Relaxed surfaces of BePd (Pm-3m)

Miller indices refer to the conventional cell with roughly a = 2.8 Å. A slab's termination, or an adsorbate's site, needn't be the most stable one. Unless it was free, the lattice is the bulk crystal's, which may come from another functional.

A (110) slab (8 Be and 8 Pd atoms), relaxed in r2SCAN:
16
Lattice="2.8123 0 0 0 3.9772 0 0 0 28.2003" pbc="T T F"
Be 0 0 7.152
Pd 1.406 1.989 7.18
Be 0 1.989 9.06
Pd 1.406 0 9.159
Be 0 0 11.119
Pd 1.406 1.989 11.122
Pd 1.406 0 13.117
Be 0 1.989 13.088
Be 0 0 15.113
Pd 1.406 1.989 15.083
Pd 1.406 0 17.078
Be 0 1.989 17.081
Pd 1.406 1.989 19.041
Be 0 0 19.141
Pd 1.406 0 21.02
Be 0 1.989 21.048

A (100) slab (12 Be and 12 Pd atoms), relaxed in r2SCAN:
24
Lattice="2.8123 0 0 0 5.6246 0 0 0 31.1539" pbc="T T F"
Be 0 0 7.461
Pd 1.406 1.425 8.525
Pd 1.406 4.2 8.525
Be 0 0 9.849
Be 0 2.812 9.921
Pd 1.406 1.402 11.362
Pd 1.406 4.223 11.362
Be 0 2.812 12.744
Be 0 0 12.756
Pd 1.406 1.406 14.174
Pd 1.406 4.218 14.174
Be 0 0 15.575
Be 0 2.812 15.579
Pd 1.406 1.406 16.98
Pd 1.406 4.219 16.98
Be 0 0 18.41
Be 0 2.812 18.398
Pd 1.406 1.411 19.792
Pd 1.406 4.214 19.792
Be 0 0 21.233
Be 0 2.812 21.305
Pd 1.406 1.388 22.629
Pd 1.406 4.237 22.629
Be 0 2.812 23.693

A (210) slab (24 Be and 24 Pd atoms), relaxed in r2SCAN:
48
Lattice="2.8123 0 0 0 12.5771 0 0 0 29.3725" pbc="T T F"
Be 0 0.162 7.383
Pd 1.406 1.868 7.846
Pd 1.406 8.099 7.854
Be 0 3.742 8.392
Be 0 9.839 8.44
Pd 1.406 11.742 8.915
Pd 1.406 5.538 8.967
Be 0 1.152 9.597
Be 0 7.443 9.581
Pd 1.406 3.082 10.312
Pd 1.406 9.366 10.359
Be 0 5.023 10.784
Be 0 11.256 10.897
Pd 1.406 0.555 11.497
Pd 1.406 6.879 11.553
Be 0 2.462 12.155
Be 0 8.756 12.203
Pd 1.406 4.378 12.768
Pd 1.406 10.672 12.837
Be 0 6.277 13.407
Be 0 12.559 13.406
Pd 1.406 1.864 14.038
Pd 1.406 8.174 14.091
Be 0 3.774 14.646
Be 0 10.061 14.726
Pd 1.406 5.661 15.281
Pd 1.406 11.971 15.334
Be 0 1.276 15.967
Be 0 7.558 15.966
Pd 1.406 3.163 16.536
Pd 1.406 9.457 16.605
Be 0 5.079 17.17
Be 0 11.373 17.218
Pd 1.406 6.955 17.82
Pd 1.406 0.703 17.875
Be 0 2.578 18.475
Be 0 8.812 18.588
Pd 1.406 4.469 19.014
Pd 1.406 10.753 19.061
Be 0 0.106 19.776
Be 0 6.391 19.792
Pd 1.406 8.297 20.405
Pd 1.406 2.093 20.457
Be 0 3.996 20.933
Be 0 10.093 20.98
Pd 1.406 5.736 21.519
Pd 1.406 11.967 21.527
Be 0 1.095 21.99

A (211) slab (14 Be and 14 Pd atoms), relaxed in r2SCAN:
28
Lattice="3.9772 0 0 0 4.8711 0 0 0 29.2056" pbc="T T F"
Pd 0 2.386 7.269
Be 0 4.854 7.331
Be 1.989 3.183 8.199
Pd 1.989 0.701 8.26
Be 0 1.594 9.389
Pd 0 4.025 9.494
Be 1.989 4.853 10.541
Pd 1.989 2.404 10.597
Pd 0 0.798 11.74
Be 0 3.221 11.739
Be 1.989 1.618 12.875
Pd 1.989 4.061 12.883
Pd 0 2.433 14.027
Be 0 4.867 14.027
Pd 1.989 0.814 15.179
Be 1.989 3.251 15.178
Be 0 1.629 16.331
Pd 0 4.057 16.322
Be 1.989 0.026 17.466
Pd 1.989 2.449 17.466
Pd 0 0.843 18.609
Be 0 3.266 18.664
Pd 1.989 4.093 19.712
Be 1.989 1.654 19.817
Pd 0 2.546 20.946
Be 0 0.065 21.007
Pd 1.989 0.861 21.937
Be 1.989 3.265 21.874
